Relaxed point defects in LaTi6N9 (P-31m)

Each is one defect in a periodic cell, named by the atoms that it adds and removes. Nearby atoms may have rearranged, and its site needn't be the most stable one. Unless it was free, the lattice is the bulk crystal's, which may come from another functional.

One interstitial H atom (HLa3N27Ti18), relaxed in r2SCAN with the lattice free:
49
Lattice="-7.8035 -4.5021 0.0516 -0.0008 -9.003 -0.0006 20.7525 0.0023 8.2546" pbc="T T T"
H 0.319 -4.528 0.931
N 0.869 -4.531 1.791
N -1.803 -12.082 1.926
N 0.799 -10.503 1.898
N -1.743 -9.032 1.918
N 3.462 -9.032 1.88
N 0.799 -7.562 1.898
N -1.802 -5.982 1.926
N 3.415 -5.996 1.896
N 3.415 -3.064 1.896
Ti 1.707 -11.977 2.842
Ti 4.287 -10.555 2.827
Ti 1.724 -9.032 2.841
Ti 4.288 -7.509 2.827
Ti 1.708 -6.087 2.841
Ti 6.887 -6.038 2.814
Ti 6.887 -3.024 2.815
Ti 6.812 -9.033 2.911
Ti 4.318 -4.53 2.89
N 2.562 -10.534 4.142
N 5.182 -9.031 4.144
N 2.562 -7.528 4.141
N 7.767 -7.532 4.127
N 2.544 -4.53 4.136
N 7.759 -4.53 4.128
N 7.768 -1.527 4.127
N 5.166 -6.025 4.159
N 5.167 -3.035 4.16
Ti 8.623 -9.03 5.42
Ti 11.249 -7.52 5.446
Ti 8.644 -6.043 5.422
Ti 11.228 -4.529 5.402
Ti 8.644 -3.013 5.422
Ti 11.25 -1.537 5.445
Ti 6.054 -10.554 5.495
Ti 6.055 -7.507 5.495
Ti 6.031 -4.529 5.494
N 9.528 -10.496 6.379
N 12.055 -9.031 6.394
N 9.528 -7.565 6.379
N 14.755 -7.57 6.368
N 12.133 -5.989 6.365
N 9.489 -4.529 6.368
N 14.671 -4.529 6.371
N 12.133 -3.069 6.365
N 14.755 -1.487 6.368
La 15.77 -9.03 8.256
La 12.927 -4.529 8.291
La 18.061 -4.53 8.261
